Relaxed crystal structures

U3Ge (Pm-3m), relaxed in r2SCAN:
{"group": "Pm-3m", "cell": {"a": 4.289}, "sites": [["U", "3c", 0, 0.5, 0.5], ["Ge", "1a", 0, 0, 0]]}

Y3Tl (Pm-3m), relaxed in r2SCAN:
{"group": "Pm-3m", "cell": {"a": 4.873}, "sites": [["Y", "3c", 0, 0.5, 0.5], ["Tl", "1a", 0, 0, 0]]}
